Relaxed structures from a DFT study of a proton bound to N at the 180° domain wall on (10-10) in wurtzite AlN

They can include metastable forms and reference structures, such as a clean host or a free molecule. Learned potentials proposed many of the starting structures, and made any amorphous part.

The defect with the wall at one place (Al216HN216, charge +1), relaxed in r2SCAN+rVV10:
433
Lattice="14.9181 0 0 0 12.4148 0 -0.0006 1.5534 24.2525" pbc="T T T"
N 2.723 2.242 0.944
Al 4.643 2.242 0.948
N 7.696 2.242 0.941
Al 9.616 2.242 0.947
N 12.668 2.242 0.941
Al 14.588 2.242 0.947
N 2.722 5.346 0.944
Al 4.642 5.346 0.948
N 7.696 5.346 0.941
Al 9.616 5.346 0.946
N 12.668 5.346 0.941
Al 14.588 5.346 0.947
N 2.723 8.45 0.944
Al 4.643 8.45 0.948
N 7.696 8.45 0.941
Al 9.616 8.45 0.947
N 12.668 8.45 0.941
Al 14.588 8.45 0.948
N 2.723 11.553 0.944
Al 4.643 11.553 0.948
N 7.696 11.553 0.941
Al 9.616 11.553 0.947
N 12.668 11.553 0.941
Al 14.588 11.553 0.948
N 0.253 0.69 1.817
Al 2.141 0.69 1.806
N 5.226 0.69 1.816
Al 7.114 0.69 1.803
N 10.199 0.69 1.815
Al 12.087 0.69 1.804
N 0.253 3.794 1.817
Al 2.141 3.794 1.806
N 5.226 3.794 1.816
Al 7.114 3.794 1.803
N 10.199 3.794 1.815
Al 12.087 3.794 1.804
N 0.253 6.898 1.817
Al 2.14 6.898 1.806
N 5.226 6.898 1.815
Al 7.114 6.898 1.802
N 10.199 6.898 1.815
Al 12.087 6.898 1.804
N 0.253 10.002 1.817
Al 2.141 10.002 1.806
N 5.226 10.001 1.816
Al 7.114 10.001 1.803
N 10.199 10.001 1.815
Al 12.087 10.002 1.804
N 2.731 0.691 3.607
Al 4.626 0.691 3.607
N 7.705 0.691 3.603
Al 9.6 0.691 3.607
N 12.678 0.691 3.604
Al 14.572 0.691 3.609
N 2.731 3.794 3.607
Al 4.627 3.795 3.607
N 7.705 3.795 3.603
Al 9.6 3.795 3.607
N 12.678 3.794 3.604
Al 14.573 3.794 3.61
N 2.731 6.898 3.607
Al 4.626 6.898 3.606
N 7.705 6.898 3.602
Al 9.601 6.898 3.606
N 12.678 6.898 3.604
Al 14.573 6.898 3.609
N 2.731 10.002 3.607
Al 4.627 10.001 3.607
N 7.705 10.001 3.603
Al 9.6 10.001 3.607
N 12.678 10.002 3.605
Al 14.573 10.002 3.61
N 0.245 2.241 4.504
Al 2.144 2.242 4.499
N 5.218 2.242 4.499
Al 7.117 2.243 4.492
N 10.191 2.243 4.499
Al 12.09 2.242 4.495
N 0.246 5.346 4.503
Al 2.144 5.346 4.498
N 5.218 5.347 4.499
Al 7.117 5.347 4.493
N 10.192 5.346 4.499
Al 12.091 5.346 4.495
N 5.218 8.449 4.499
Al 7.117 8.449 4.493
N 10.192 8.45 4.499
Al 12.091 8.45 4.495
N 0.246 8.45 4.503
Al 2.144 8.45 4.498
N 0.245 11.554 4.505
Al 2.144 11.554 4.499
N 5.218 11.553 4.499
Al 7.117 11.553 4.492
N 10.191 11.553 4.499
Al 12.09 11.553 4.495
N 2.73 2.241 6.298
Al 4.627 2.243 6.285
N 7.704 2.244 6.29
Al 9.602 2.244 6.287
N 12.677 2.242 6.293
Al 14.574 2.242 6.293
N 2.73 5.345 6.297
Al 4.628 5.348 6.286
N 7.705 5.348 6.289
Al 9.602 5.347 6.288
N 12.677 5.346 6.293
Al 14.575 5.346 6.292
Al 4.628 8.448 6.286
N 7.705 8.449 6.289
Al 9.602 8.449 6.288
N 12.677 8.45 6.293
Al 14.575 8.45 6.292
N 2.73 8.451 6.297
N 2.73 11.555 6.298
Al 4.627 11.553 6.285
N 7.704 11.552 6.29
Al 9.602 11.553 6.287
N 12.677 11.554 6.293
Al 14.574 11.555 6.293
N 0.242 0.691 7.201
Al 2.14 0.691 7.191
N 5.216 0.691 7.183
Al 7.114 0.691 7.173
N 10.189 0.691 7.186
Al 12.086 0.691 7.181
N 0.244 3.793 7.193
Al 2.141 3.792 7.189
N 5.217 3.796 7.182
Al 7.115 3.797 7.177
N 10.19 3.795 7.187
Al 12.088 3.795 7.181
N 0.244 6.898 7.191
Al 2.141 6.898 7.186
N 5.216 6.898 7.188
Al 7.115 6.898 7.18
N 10.191 6.898 7.188
Al 12.088 6.898 7.183
N 0.244 10.003 7.193
Al 2.141 10.004 7.189
N 5.217 10 7.182
Al 7.115 9.999 7.177
N 10.19 10.002 7.187
Al 12.088 10.001 7.181
N 2.733 0.691 8.993
Al 4.631 0.691 8.966
N 7.702 0.691 8.97
Al 9.596 0.691 8.97
N 12.664 0.691 8.985
Al 14.565 0.691 8.987
N 2.73 3.788 8.99
Al 4.628 3.805 8.963
N 7.703 3.801 8.975
Al 9.6 3.802 8.974
N 12.673 3.792 8.98
Al 14.574 3.796 8.979
N 2.729 6.898 8.985
Al 4.627 6.898 8.976
N 7.703 6.898 8.977
Al 9.603 6.898 8.977
N 12.677 6.898 8.98
Al 14.575 6.898 8.98
N 2.73 10.009 8.99
Al 4.628 9.991 8.963
N 7.703 9.996 8.975
Al 9.6 9.995 8.974
N 12.673 10.005 8.98
Al 14.574 10 8.979
N 5.235 2.246 9.85
Al 7.127 2.246 9.846
N 5.235 11.55 9.85
Al 7.127 11.55 9.846
N 0.243 2.241 9.894
Al 2.143 2.236 9.887
N 10.164 2.244 9.877
Al 12.057 2.246 9.858
N 0.242 5.345 9.88
Al 2.137 5.346 9.872
N 5.214 5.346 9.877
N 10.189 5.347 9.876
Al 12.084 5.348 9.867
Al 7.111 5.35 9.865
Al 7.111 8.446 9.865
N 10.189 8.449 9.876
Al 12.084 8.449 9.867
N 0.242 8.451 9.88
Al 2.138 8.45 9.872
N 5.214 8.45 9.877
N 0.243 11.555 9.894
Al 2.143 11.56 9.887
N 10.164 11.553 9.877
Al 12.057 11.55 9.858
Al 4.687 2.337 11.616
Al 4.687 11.459 11.616
N 2.79 2.25 11.677
N 7.666 2.234 11.668
Al 9.576 2.242 11.676
N 12.635 2.254 11.658
Al 14.498 2.303 11.652
N 2.738 5.343 11.67
N 12.678 5.345 11.665
Al 4.625 5.362 11.674
N 7.712 5.352 11.659
Al 9.597 5.353 11.671
Al 14.568 5.352 11.677
Al 4.625 8.435 11.674
N 7.712 8.445 11.659
Al 9.597 8.444 11.671
Al 14.568 8.445 11.677
N 2.738 8.453 11.67
N 12.678 8.452 11.665
N 2.79 11.547 11.677
N 12.635 11.543 11.658
Al 14.498 11.493 11.652
N 7.666 11.563 11.668
Al 9.576 11.554 11.675
H 0.999 13.107 12.073
N 0.237 3.793 12.538
Al 2.157 3.79 12.539
N 5.23 3.822 12.548
Al 7.146 3.813 12.543
N 10.15 3.794 12.545
Al 12.068 3.805 12.533
N 0.233 6.898 12.542
Al 2.153 6.898 12.537
N 5.21 6.898 12.544
Al 7.13 6.898 12.535
N 10.18 6.898 12.541
Al 12.099 6.898 12.535
N 0.237 10.004 12.538
Al 2.157 10.007 12.539
N 5.23 9.975 12.548
Al 7.146 9.983 12.543
N 10.15 10.003 12.545
Al 12.068 9.992 12.533
N 0.078 13.106 12.516
Al 7.109 13.106 12.543
N 10.148 13.106 12.542
Al 12.063 13.106 12.519
N 5.021 13.106 12.581
Al 2.973 13.106 12.673
Al 0.338 3.796 14.42
N 2.259 3.794 14.414
Al 5.318 3.806 14.429
N 7.234 3.796 14.417
Al 10.273 3.794 14.426
N 12.196 3.792 14.407
Al 0.331 6.899 14.422
N 2.253 6.899 14.413
Al 5.311 6.899 14.424
N 7.23 6.899 14.412
Al 10.282 6.899 14.421
N 12.202 6.899 14.411
Al 0.338 10.001 14.42
N 2.259 10.003 14.414
Al 5.318 9.991 14.429
N 7.234 10.001 14.417
Al 10.273 10.003 14.426
N 12.196 10.006 14.407
Al 0.403 13.106 14.391
N 2.315 13.106 14.4
N 7.205 13.106 14.401
Al 10.281 13.106 14.422
N 12.2 13.106 14.391
Al 5.322 13.106 14.491
Al 7.811 2.248 15.283
N 9.692 2.237 15.287
Al 12.793 2.237 15.263
N 14.693 2.226 15.265
Al 2.843 2.266 15.308
N 4.73 2.254 15.3
N 4.726 5.349 15.291
N 9.699 5.348 15.29
Al 12.779 5.345 15.276
N 14.669 5.343 15.285
Al 2.837 5.351 15.281
Al 7.813 5.351 15.285
Al 2.837 8.446 15.281
N 4.726 8.448 15.291
Al 7.813 8.446 15.285
N 9.699 8.45 15.29
Al 12.779 8.452 15.276
N 14.669 8.454 15.285
Al 2.843 11.531 15.308
N 4.73 11.543 15.3
Al 7.811 11.549 15.283
N 9.692 11.56 15.287
Al 12.793 11.56 15.263
N 14.693 11.571 15.265
Al 0.347 2.24 17.08
N 2.245 2.242 17.083
Al 5.327 2.249 17.103
N 7.22 2.241 17.075
Al 10.302 2.242 17.083
N 12.2 2.241 17.061
Al 0.349 5.347 17.083
N 2.246 5.346 17.075
Al 5.324 5.349 17.09
N 7.219 5.347 17.078
Al 10.298 5.348 17.086
N 12.193 5.346 17.072
Al 5.324 8.448 17.09
Al 10.298 8.45 17.086
Al 0.349 8.451 17.084
N 2.246 8.451 17.075
N 7.219 8.451 17.078
N 12.193 8.451 17.072
Al 5.327 11.548 17.103
Al 0.347 11.557 17.08
N 2.245 11.555 17.083
N 7.22 11.557 17.075
Al 10.302 11.555 17.083
N 12.2 11.556 17.061
Al 2.831 3.799 17.979
N 4.73 3.798 17.977
Al 7.81 3.796 17.974
N 9.708 3.793 17.969
Al 12.779 3.794 17.967
N 14.678 3.792 17.966
Al 2.832 6.899 17.974
N 4.731 6.899 17.975
Al 7.807 6.899 17.975
N 9.705 6.899 17.972
Al 12.779 6.899 17.97
N 14.678 6.899 17.969
Al 2.831 9.998 17.979
N 4.73 9.999 17.977
Al 7.81 10.002 17.974
N 9.708 10.005 17.969
Al 12.779 10.003 17.967
N 14.678 10.005 17.966
Al 2.834 13.106 17.981
N 4.732 13.106 17.974
Al 7.812 13.106 17.976
N 9.71 13.106 17.97
Al 12.781 13.106 17.967
N 14.679 13.106 17.968
Al 0.345 3.794 19.767
N 2.244 3.795 19.766
Al 5.32 3.797 19.774
N 7.219 3.795 19.763
Al 10.294 3.795 19.768
N 12.192 3.794 19.758
Al 0.346 6.899 19.768
N 2.244 6.899 19.764
Al 5.319 6.899 19.772
N 7.218 6.899 19.765
Al 10.293 6.899 19.769
N 12.191 6.899 19.761
Al 0.345 10.003 19.767
N 2.244 10.002 19.766
Al 5.32 10.001 19.774
N 7.219 10.003 19.763
Al 10.294 10.003 19.768
N 12.192 10.004 19.758
Al 0.346 13.106 19.768
N 2.245 13.106 19.767
Al 5.321 13.106 19.774
N 7.219 13.106 19.763
Al 10.294 13.106 19.769
N 12.193 13.106 19.758
Al 2.836 2.244 20.659
N 4.731 2.244 20.661
Al 7.811 2.244 20.657
N 9.706 2.243 20.658
Al 12.782 2.243 20.653
N 14.677 2.243 20.658
Al 2.835 5.348 20.658
N 4.731 5.348 20.662
Al 7.81 5.347 20.656
N 9.705 5.346 20.658
Al 12.782 5.347 20.653
N 14.677 5.346 20.657
Al 2.835 8.45 20.658
N 4.731 8.45 20.662
Al 7.81 8.451 20.656
N 9.705 8.451 20.658
Al 12.782 8.451 20.653
N 14.677 8.451 20.657
Al 2.836 11.554 20.659
N 4.731 11.554 20.661
Al 7.811 11.554 20.657
N 9.706 11.555 20.658
Al 12.782 11.555 20.653
N 14.677 11.555 20.658
N 2.237 2.244 22.449
N 7.21 2.244 22.448
N 12.184 2.243 22.446
N 2.237 5.347 22.449
N 7.21 5.347 22.448
N 12.184 5.347 22.445
N 2.237 8.451 22.449
N 7.21 8.451 22.448
N 12.184 8.451 22.446
N 2.237 11.555 22.45
N 7.21 11.555 22.448
N 12.184 11.555 22.445
Al 0.349 2.244 22.46
Al 5.323 2.244 22.462
Al 10.296 2.244 22.459
Al 0.349 5.347 22.459
Al 5.322 5.348 22.462
Al 10.296 5.347 22.459
Al 0.349 8.451 22.459
Al 5.322 8.451 22.462
Al 10.296 8.451 22.459
Al 0.349 11.555 22.46
Al 5.322 11.554 22.462
Al 10.296 11.555 22.459
Al 2.82 3.796 23.318
N 4.74 3.795 23.323
Al 7.794 3.795 23.316
N 9.714 3.795 23.321
Al 12.766 3.795 23.316
N 14.686 3.795 23.321
Al 2.82 6.899 23.319
N 4.74 6.899 23.323
Al 7.794 6.899 23.316
N 9.714 6.899 23.32
Al 12.766 6.899 23.315
N 14.686 6.899 23.321
Al 2.82 10.002 23.318
N 4.74 10.003 23.323
Al 7.794 10.003 23.316
N 9.714 10.003 23.321
Al 12.766 10.003 23.316
N 14.686 10.003 23.322
Al 2.82 13.107 23.318
N 4.74 13.107 23.322
Al 7.794 13.107 23.316
N 9.714 13.106 23.321
Al 12.767 13.107 23.316
N 14.686 13.107 23.322

The defect with the wall at one place (Al216HN216, charge +1), relaxed in r2SCAN+rVV10:
433
Lattice="14.9181 0 0 0 12.4148 0 -0.0006 1.5534 24.2525" pbc="T T T"
N 2.722 2.242 0.941
Al 4.642 2.242 0.946
N 7.696 2.242 0.943
Al 9.616 2.242 0.948
N 12.669 2.242 0.942
Al 14.588 2.242 0.947
N 2.722 5.346 0.941
Al 4.641 5.346 0.946
N 7.696 5.346 0.942
Al 9.616 5.346 0.948
N 12.669 5.346 0.942
Al 14.589 5.346 0.947
N 2.722 8.45 0.941
Al 4.642 8.45 0.946
N 7.696 8.449 0.942
Al 9.616 8.449 0.948
N 12.669 8.45 0.942
Al 14.588 8.45 0.947
N 2.722 11.553 0.941
Al 4.642 11.553 0.946
N 7.696 11.553 0.942
Al 9.616 11.553 0.948
N 12.669 11.553 0.942
Al 14.588 11.553 0.947
N 0.253 0.69 1.816
Al 2.141 0.69 1.803
N 5.226 0.69 1.813
Al 7.114 0.69 1.803
N 10.2 0.69 1.815
Al 12.087 0.69 1.804
N 0.253 3.794 1.816
Al 2.141 3.794 1.804
N 5.226 3.794 1.814
Al 7.114 3.794 1.803
N 10.2 3.794 1.815
Al 12.088 3.794 1.804
N 0.253 6.898 1.816
Al 2.14 6.898 1.803
N 5.226 6.898 1.813
Al 7.114 6.898 1.802
N 10.2 6.898 1.815
Al 12.088 6.898 1.804
N 0.253 10.002 1.816
Al 2.141 10.002 1.803
N 5.226 10.001 1.813
Al 7.114 10.001 1.803
N 10.2 10.001 1.815
Al 12.087 10.001 1.804
N 2.732 0.69 3.604
Al 4.627 0.69 3.604
N 7.705 0.69 3.603
Al 9.601 0.69 3.607
N 12.678 0.69 3.604
Al 14.573 0.69 3.608
N 2.732 3.794 3.604
Al 4.627 3.795 3.605
N 7.705 3.795 3.603
Al 9.601 3.794 3.607
N 12.678 3.794 3.605
Al 14.573 3.794 3.608
N 2.732 6.898 3.603
Al 4.627 6.898 3.603
N 7.706 6.898 3.602
Al 9.601 6.898 3.606
N 12.678 6.898 3.604
Al 14.573 6.898 3.608
N 2.732 10.002 3.604
Al 4.627 10.001 3.604
N 7.705 10.001 3.602
Al 9.601 10.001 3.606
N 12.678 10.002 3.604
Al 14.573 10.002 3.608
N 0.246 2.242 4.502
Al 2.144 2.242 4.495
N 5.219 2.243 4.496
Al 7.118 2.243 4.491
N 10.192 2.242 4.499
Al 12.091 2.242 4.495
N 0.246 5.346 4.501
Al 2.144 5.346 4.495
N 5.219 5.347 4.495
Al 7.118 5.347 4.492
N 10.193 5.346 4.499
Al 12.091 5.346 4.495
N 0.246 8.45 4.501
Al 2.144 8.45 4.495
N 5.219 8.449 4.495
Al 7.118 8.449 4.492
N 10.193 8.45 4.499
Al 12.091 8.45 4.495
N 0.246 11.554 4.502
Al 2.144 11.554 4.495
N 5.219 11.553 4.496
Al 7.118 11.553 4.491
N 10.192 11.553 4.499
Al 12.091 11.553 4.495
N 2.731 2.242 6.293
Al 4.628 2.244 6.282
N 7.705 2.244 6.288
Al 9.603 2.243 6.287
N 12.678 2.242 6.293
Al 14.574 2.242 6.291
N 2.731 5.346 6.292
Al 4.628 5.349 6.282
N 7.706 5.348 6.287
Al 9.603 5.347 6.287
N 12.678 5.346 6.293
Al 14.575 5.347 6.29
N 2.731 8.45 6.292
Al 4.628 8.447 6.282
N 7.706 8.448 6.287
Al 9.603 8.449 6.287
N 12.678 8.45 6.293
Al 14.575 8.449 6.29
N 2.731 11.554 6.293
Al 4.628 11.552 6.282
N 7.705 11.552 6.288
Al 9.603 11.552 6.286
N 12.677 11.554 6.293
Al 14.574 11.554 6.291
N 0.244 0.691 7.197
Al 2.143 0.691 7.185
N 5.218 0.691 7.178
Al 7.116 0.691 7.172
N 10.191 0.691 7.185
Al 12.088 0.691 7.182
N 0.244 3.793 7.19
Al 2.141 3.794 7.182
N 5.219 3.797 7.176
Al 7.117 3.798 7.176
N 10.191 3.795 7.186
Al 12.089 3.795 7.182
N 0.245 6.898 7.189
Al 2.142 6.898 7.183
N 5.218 6.898 7.185
Al 7.117 6.898 7.18
N 10.191 6.898 7.187
Al 12.089 6.898 7.184
N 0.244 10.003 7.19
Al 2.141 10.002 7.182
N 5.219 9.998 7.176
Al 7.117 9.998 7.176
N 10.191 10.001 7.186
Al 12.089 10.001 7.182
N 2.736 0.691 8.986
Al 4.634 0.691 8.96
N 7.705 0.691 8.968
Al 9.597 0.691 8.968
N 12.665 0.691 8.985
Al 14.565 0.691 8.982
N 2.731 3.792 8.98
Al 4.628 3.807 8.955
N 7.706 3.802 8.972
Al 9.601 3.802 8.972
N 12.673 3.791 8.982
Al 14.572 3.796 8.975
N 2.73 6.898 8.98
Al 4.628 6.898 8.972
N 7.703 6.898 8.975
Al 9.602 6.898 8.974
N 12.677 6.898 8.981
Al 14.574 6.898 8.977
N 2.731 10.005 8.98
Al 4.628 9.989 8.955
N 7.706 9.994 8.972
Al 9.601 9.994 8.972
N 12.672 10.005 8.982
Al 14.572 10 8.975
Al 7.133 2.247 9.848
N 5.24 2.25 9.839
N 5.24 11.546 9.839
Al 7.133 11.549 9.848
N 0.244 2.242 9.887
Al 2.142 2.24 9.873
N 10.164 2.243 9.877
Al 12.061 2.245 9.867
N 0.242 5.345 9.878
Al 2.14 5.347 9.872
N 5.215 5.346 9.875
N 10.191 5.348 9.875
Al 12.087 5.347 9.872
Al 7.115 5.35 9.868
Al 2.14 8.45 9.872
Al 7.115 8.446 9.868
N 10.191 8.449 9.875
Al 12.087 8.449 9.872
N 0.242 8.451 9.878
N 5.215 8.45 9.875
N 0.244 11.554 9.887
Al 2.142 11.556 9.873
N 10.164 11.553 9.877
Al 12.061 11.552 9.867
Al 14.511 2.289 11.644
Al 4.713 2.351 11.605
Al 4.713 11.446 11.605
Al 14.511 11.508 11.644
N 7.657 2.237 11.671
Al 9.577 2.242 11.669
N 12.632 2.248 11.665
N 2.798 2.272 11.651
N 2.73 5.345 11.669
N 12.672 5.344 11.67
Al 14.572 5.35 11.669
Al 4.629 5.364 11.667
N 7.707 5.353 11.662
Al 9.602 5.353 11.665
Al 4.629 8.432 11.667
N 7.707 8.444 11.662
Al 9.602 8.443 11.665
Al 14.572 8.447 11.669
N 2.73 8.452 11.669
N 12.672 8.453 11.67
N 2.798 11.524 11.651
N 12.632 11.548 11.665
N 7.657 11.56 11.671
Al 9.577 11.554 11.669
N 0.244 3.787 12.561
Al 2.14 3.794 12.561
N 5.24 3.828 12.576
Al 7.13 3.817 12.568
N 10.164 3.794 12.565
Al 12.058 3.801 12.56
N 0.242 6.898 12.565
Al 2.136 6.898 12.559
N 5.219 6.898 12.569
Al 7.115 6.898 12.56
N 10.191 6.898 12.566
Al 12.085 6.898 12.561
N 0.244 10.01 12.561
Al 2.14 10.003 12.561
N 5.24 9.969 12.576
Al 7.13 9.98 12.568
N 10.164 10.003 12.565
Al 12.058 9.995 12.56
N 0.006 13.106 12.574
H 1.015 13.105 12.618
Al 2.982 13.106 12.557
N 5.063 13.106 12.564
Al 7.074 13.106 12.562
N 10.154 13.106 12.566
Al 12.048 13.106 12.559
N 2.744 3.789 14.349
N 2.743 10.008 14.349
N 7.668 13.106 14.347
Al 4.632 3.807 14.374
N 7.711 3.805 14.358
Al 9.594 3.804 14.371
N 12.671 3.79 14.35
Al 14.561 3.792 14.364
N 2.736 6.898 14.351
Al 4.624 6.899 14.37
N 7.711 6.898 14.353
Al 9.601 6.898 14.367
N 12.685 6.898 14.353
Al 14.571 6.898 14.366
Al 4.632 9.99 14.374
N 7.711 9.992 14.358
Al 9.594 9.993 14.371
N 12.671 10.007 14.35
Al 14.561 10.005 14.364
N 2.802 13.106 14.387
Al 9.574 13.106 14.366
N 12.628 13.106 14.364
Al 14.494 13.106 14.43
Al 4.7 13.106 14.497
N 0.234 2.235 15.222
Al 2.15 2.245 15.219
N 10.147 2.243 15.235
Al 7.153 2.261 15.243
Al 12.064 2.25 15.228
N 0.234 5.341 15.223
Al 2.155 5.346 15.222
N 10.182 5.349 15.231
Al 12.101 5.349 15.226
N 5.207 5.352 15.235
Al 7.127 5.354 15.231
N 5.207 8.445 15.235
Al 7.127 8.443 15.231
N 10.182 8.448 15.231
Al 12.101 8.448 15.226
N 0.234 8.456 15.223
Al 2.155 8.451 15.222
Al 7.153 11.536 15.243
Al 12.064 11.547 15.228
N 0.234 11.562 15.222
Al 2.15 11.552 15.219
N 10.147 11.554 15.235
N 5.236 2.27 15.25
N 5.236 11.527 15.25
Al 0.336 2.244 17.112
N 2.256 2.242 17.093
N 7.242 2.244 17.114
Al 10.268 2.245 17.12
N 12.189 2.245 17.098
Al 5.326 2.253 17.134
Al 0.333 5.346 17.107
N 2.255 5.346 17.096
Al 5.307 5.35 17.116
N 7.227 5.348 17.105
Al 10.283 5.349 17.113
N 12.202 5.347 17.1
Al 5.307 8.447 17.116
N 7.227 8.45 17.105
Al 10.283 8.448 17.113
Al 0.333 8.452 17.107
N 2.255 8.452 17.096
N 12.202 8.45 17.1
Al 5.326 11.544 17.134
Al 0.336 11.554 17.112
N 2.256 11.555 17.093
N 7.242 11.553 17.114
Al 10.268 11.553 17.12
N 12.189 11.553 17.098
Al 2.837 3.795 17.965
N 4.725 3.798 17.982
Al 7.814 3.802 17.978
N 9.698 3.8 17.981
Al 12.779 3.794 17.966
N 14.668 3.793 17.971
Al 2.834 6.899 17.965
N 4.722 6.899 17.979
Al 7.811 6.899 17.972
N 9.698 6.899 17.977
Al 12.784 6.899 17.966
N 14.671 6.899 17.971
Al 2.837 10.002 17.965
N 4.725 9.999 17.982
Al 7.814 9.995 17.978
N 9.698 9.997 17.981
Al 12.779 10.003 17.966
N 14.668 10.004 17.971
Al 2.84 13.106 17.963
N 4.731 13.106 17.972
Al 7.816 13.106 17.983
N 9.698 13.106 17.984
Al 12.774 13.106 17.964
N 14.665 13.106 17.969
Al 0.348 3.795 19.772
N 2.244 3.795 19.76
Al 5.321 3.798 19.781
N 7.217 3.796 19.769
Al 10.296 3.797 19.778
N 12.192 3.795 19.763
Al 0.348 6.899 19.771
N 2.244 6.899 19.761
Al 5.32 6.899 19.777
N 7.217 6.899 19.766
Al 10.295 6.899 19.776
N 12.191 6.899 19.762
Al 0.348 10.002 19.772
N 2.244 10.003 19.76
Al 5.321 10 19.781
N 7.217 10.001 19.769
Al 10.296 10.001 19.778
N 12.192 10.003 19.763
Al 0.347 13.106 19.771
N 2.245 13.106 19.757
Al 5.321 13.106 19.779
N 7.216 13.106 19.771
Al 10.296 13.106 19.781
N 12.192 13.106 19.762
Al 2.833 2.244 20.653
N 4.73 2.244 20.66
Al 7.808 2.245 20.66
N 9.704 2.244 20.662
Al 12.781 2.243 20.654
N 14.677 2.243 20.657
Al 2.833 5.347 20.653
N 4.729 5.348 20.662
Al 7.808 5.348 20.659
N 9.704 5.348 20.662
Al 12.781 5.347 20.654
N 14.677 5.347 20.657
N 4.729 8.45 20.662
Al 7.808 8.449 20.659
N 9.704 8.45 20.662
Al 2.833 8.45 20.653
Al 12.781 8.45 20.654
N 14.677 8.451 20.657
Al 2.833 11.554 20.652
N 4.73 11.554 20.66
Al 7.808 11.553 20.66
N 9.704 11.554 20.662
Al 12.781 11.554 20.654
N 14.677 11.555 20.657
N 2.237 2.243 22.446
N 12.184 2.243 22.447
N 2.236 5.347 22.446
N 12.184 5.347 22.447
N 2.236 8.451 22.446
N 12.184 8.451 22.448
N 2.237 11.555 22.446
N 12.184 11.555 22.447
Al 0.349 2.243 22.459
Al 5.322 2.244 22.462
N 7.209 2.244 22.451
Al 10.296 2.244 22.463
Al 0.349 5.347 22.459
Al 5.322 5.348 22.463
N 7.21 5.348 22.451
Al 10.296 5.347 22.463
Al 0.349 8.451 22.46
Al 5.322 8.45 22.463
N 7.21 8.45 22.451
Al 10.296 8.45 22.463
Al 0.349 11.555 22.459
Al 5.322 11.554 22.462
N 7.209 11.554 22.451
Al 10.296 11.554 22.463
Al 2.819 3.795 23.315
N 4.739 3.795 23.321
Al 7.793 3.796 23.318
N 9.714 3.796 23.323
Al 12.766 3.795 23.316
N 14.686 3.795 23.321
Al 2.819 6.899 23.316
N 4.739 6.899 23.322
Al 7.794 6.899 23.318
N 9.714 6.899 23.323
Al 12.767 6.899 23.316
N 14.686 6.899 23.321
Al 2.819 10.003 23.315
N 4.739 10.003 23.321
Al 7.794 10.002 23.318
N 9.714 10.002 23.322
Al 12.766 10.003 23.316
N 14.686 10.003 23.321
Al 2.819 13.107 23.315
N 4.739 13.106 23.321
Al 7.793 13.106 23.318
N 9.714 13.106 23.322
Al 12.767 13.107 23.316
N 14.686 13.106 23.321
